Relaxed point defects in ZnLu5Sn4Pt5Pd4 (I-4)

Each is one defect in a periodic cell, named by the atoms that it adds and removes. Nearby atoms may have rearranged, and its site needn't be the most stable one. Unless it was free, the lattice is the bulk crystal's, which may come from another functional.

One interstitial He atom (HeLu5Pd4Pt5Sn4Zn), relaxed in r2SCAN with the lattice free:
20
Lattice="-0.001 -0.0011 -6.6832 -5.2231 5.2182 -16.7077 5.2183 5.2184 -16.7062" pbc="T T T"
Lu -0.013 10.412 -36.848
Zn -0.013 10.415 -33.507
Pt -1.037 8.391 -31.947
Sn 1.062 7.342 -30.116
Pd -0.904 8.433 -28.321
Lu 1.094 7.18 -26.75
Pt 3.187 6.217 -25.042
Lu -1.997 6.301 -23.553
Pd 3.232 6.091 -21.978
Pt -0.012 5.197 -21.809
Sn -2.158 6.268 -20.188
He 0 5.198 -18.464
Pt -3.204 4.173 -18.36
Lu 1.975 4.093 -16.872
Pd -3.252 4.304 -15.302
Sn 2.137 4.123 -13.505
Lu -1.114 3.209 -13.39
Pt 1.012 2.002 -11.898
Sn -1.082 3.051 -10.07
Pd 0.888 1.955 -8.28
